Relaxed structures: P63/mmc MoS2(0001) on R-3m Ca2AsI(0001)

7 cells of MoS2(0001) on 4 of Ca2AsI(0001), with [41-50] along [1-210]; the film is strained by +4.1% and +4.1% in the plane and −1.6% along its normal. The learned potential PET-MAD placed the film on the substrate, for up to three pairs of terminations. DFT then relaxed up to 6 Å on each side of the interface, with the rest of the substrate held and the rest of the film rigid, and the same atoms of each slab alone.

The interface (12 As, 24 Ca, 12 I, 28 Mo and 56 S atoms), relaxed in r2SCAN+rVV10:
132
Lattice="-8.7439 0 0 4.372 -7.5725 0 0 0 60.48" pbc="T T F"
I 2.058 -6.387 6.93
I -0.128 -2.601 6.93
Ca 2.035 -3.876 8.944
Ca -0.151 -0.089 8.944
Ca 0.115 -7.511 9.136
Ca -2.071 -3.725 9.136
As -4.374 -5.052 10.364
As -6.56 -1.265 10.364
As -0.004 -5.055 10.623
As -2.19 -1.269 10.623
Ca -2.244 -6.346 11.889
Ca -4.43 -2.56 11.889
Ca 2.237 -6.284 11.971
Ca 0.051 -2.498 11.971
I -2.186 -3.786 14.18
I 2.186 -3.786 14.18
I -4.372 0 14.18
I 0 0 14.18
Ca -4.372 -5.048 16.439
Ca 0 -5.048 16.439
Ca -6.558 -1.262 16.439
Ca -2.186 -1.262 16.439
As -2.186 -6.31 17.882
As 2.186 -6.31 17.882
As -4.372 -2.524 17.882
As 0 -2.524 17.882
Ca -2.186 -3.786 19.325
Ca 2.186 -3.786 19.325
Ca -4.372 0 19.325
Ca 0 0 19.325
I -4.372 -5.048 21.584
I 0 -5.048 21.584
I -6.558 -1.262 21.584
I -2.186 -1.262 21.584
Ca 2.142 -6.336 23.808
Ca -0.047 -2.549 23.811
Ca -2.128 -6.273 23.891
Ca -4.313 -2.489 23.889
As -4.36 -7.565 25.157
As -6.545 -3.78 25.151
As 0.008 -7.568 25.412
As -2.185 -3.783 25.421
Ca -4.484 -5.112 26.63
Ca -6.657 -1.324 26.619
Ca 0.151 -4.959 26.818
Ca -2.031 -1.174 26.824
I 2.308 -6.226 28.834
I 0.177 -2.436 28.825
S -1.847 -5.592 32.247
S 1.275 -4.506 32.247
S -4.345 -3.429 32.246
S -3.719 -0.186 32.248
S 3.783 -6.679 32.257
S -1.23 -2.346 32.259
S -6.842 -1.264 32.251
Mo -3.095 -7.035 33.771
Mo 0.028 -5.951 33.761
Mo -5.596 -4.872 33.763
Mo -2.473 -3.789 33.768
Mo 0.649 -2.706 33.765
Mo -4.97 -1.625 33.767
Mo -1.847 -0.543 33.769
S 3.775 -6.673 35.286
S -1.842 -5.592 35.281
S 1.276 -4.511 35.28
S -4.347 -3.431 35.28
S -1.223 -2.348 35.286
S -6.843 -1.268 35.284
S -3.72 -0.182 35.282
S -3.094 -7.034 38.374
S 0.028 -5.952 38.374
S -5.593 -4.87 38.374
S -2.47 -3.788 38.374
S 0.653 -2.706 38.374
S -4.968 -1.625 38.374
S -1.845 -0.543 38.374
Mo 3.776 -6.673 39.894
Mo -1.845 -5.591 39.894
Mo 1.278 -4.51 39.894
Mo -4.343 -3.428 39.894
Mo -1.22 -2.346 39.894
Mo -6.841 -1.264 39.894
Mo -3.718 -0.182 39.894
S -3.093 -7.035 41.416
S 0.029 -5.953 41.416
S -5.592 -4.871 41.416
S -2.469 -3.79 41.416
S 0.654 -2.708 41.416
S -4.967 -1.626 41.416
S -1.844 -0.544 41.416
S 3.777 -6.674 44.474
S -1.844 -5.592 44.474
S 1.279 -4.51 44.474
S -4.343 -3.429 44.474
S -1.22 -2.347 44.474
S -6.841 -1.265 44.474
S -3.718 -0.183 44.474
Mo -3.094 -7.034 45.994
Mo 0.029 -5.952 45.994
Mo -5.592 -4.87 45.994
Mo -2.469 -3.788 45.994
Mo 0.654 -2.707 45.994
Mo -4.967 -1.625 45.994
Mo -1.845 -0.543 45.994
S 3.778 -6.673 47.514
S -1.843 -5.592 47.514
S 1.279 -4.51 47.514
S -4.342 -3.428 47.514
S -1.219 -2.346 47.514
S -6.84 -1.265 47.514
S -3.717 -0.183 47.514
S -3.102 -7.03 50.551
S 0.021 -5.948 50.551
S -5.6 -4.866 50.551
S -2.477 -3.785 50.551
S 0.646 -2.703 50.551
S -4.976 -1.621 50.551
S -1.853 -0.539 50.551
Mo 3.771 -6.67 52.072
Mo -1.851 -5.588 52.072
Mo 1.272 -4.507 52.072
Mo -4.349 -3.425 52.072
Mo -1.226 -2.343 52.072
Mo -6.847 -1.261 52.072
Mo -3.724 -0.18 52.072
S -3.099 -7.031 53.593
S 0.024 -5.949 53.593
S -5.598 -4.867 53.593
S -2.475 -3.785 53.593
S 0.648 -2.704 53.593
S -4.973 -1.622 53.593
S -1.85 -0.54 53.593

The strained slab of P63/mmc MoS2(0001) alone (28 Mo and 56 S atoms), relaxed in r2SCAN+rVV10:
84
Lattice="-8.7439 0 0 4.372 -7.5725 0 0 0 34.56" pbc="T T F"
S 3.78 -6.675 6.619
S -1.841 -5.594 6.619
S 1.282 -4.512 6.62
S -4.339 -3.43 6.62
S -1.216 -2.348 6.62
S -6.838 -1.266 6.62
S -3.715 -0.185 6.62
Mo -3.091 -7.036 8.135
Mo 0.032 -5.954 8.135
Mo -5.589 -4.872 8.135
Mo -2.466 -3.79 8.135
Mo 0.656 -2.709 8.135
Mo -4.965 -1.627 8.135
Mo -1.842 -0.545 8.135
S 3.78 -6.676 9.65
S -1.841 -5.594 9.65
S 1.282 -4.512 9.65
S -4.339 -3.43 9.65
S -1.216 -2.349 9.65
S -6.837 -1.267 9.65
S -3.715 -0.185 9.65
S -3.089 -7.044 12.71
S 0.034 -5.962 12.71
S -5.587 -4.88 12.71
S -2.464 -3.798 12.71
S 0.658 -2.716 12.71
S -4.963 -1.635 12.71
S -1.84 -0.553 12.71
Mo 3.782 -6.683 14.23
Mo -1.839 -5.601 14.23
Mo 1.283 -4.52 14.23
Mo -4.338 -3.438 14.23
Mo -1.215 -2.356 14.23
Mo -6.836 -1.274 14.23
Mo -3.713 -0.193 14.23
S -3.088 -7.045 15.752
S 0.035 -5.963 15.752
S -5.586 -4.882 15.752
S -2.463 -3.8 15.752
S 0.659 -2.718 15.752
S -4.962 -1.636 15.752
S -1.839 -0.554 15.752
S 3.782 -6.684 18.81
S -1.839 -5.602 18.81
S 1.284 -4.52 18.81
S -4.337 -3.439 18.81
S -1.214 -2.357 18.81
S -6.835 -1.275 18.81
S -3.713 -0.193 18.81
Mo -3.088 -7.044 20.33
Mo 0.035 -5.962 20.33
Mo -5.587 -4.88 20.33
Mo -2.464 -3.799 20.33
Mo 0.659 -2.717 20.33
Mo -4.962 -1.635 20.33
Mo -1.839 -0.553 20.33
S 3.783 -6.684 21.85
S -1.838 -5.602 21.85
S 1.285 -4.52 21.85
S -4.336 -3.438 21.85
S -1.214 -2.356 21.85
S -6.835 -1.275 21.85
S -3.712 -0.193 21.85
S -3.096 -7.04 24.887
S 0.026 -5.958 24.887
S -5.595 -4.877 24.887
S -2.472 -3.795 24.887
S 0.651 -2.713 24.887
S -4.97 -1.631 24.887
S -1.847 -0.549 24.887
Mo 3.776 -6.68 26.408
Mo -1.845 -5.599 26.408
Mo 1.278 -4.517 26.408
Mo -4.343 -3.435 26.408
Mo -1.221 -2.353 26.408
Mo -6.842 -1.271 26.408
Mo -3.719 -0.19 26.408
S -3.094 -7.041 27.928
S 0.029 -5.959 27.928
S -5.592 -4.877 27.928
S -2.469 -3.795 27.928
S 0.653 -2.714 27.928
S -4.968 -1.632 27.928
S -1.845 -0.55 27.928
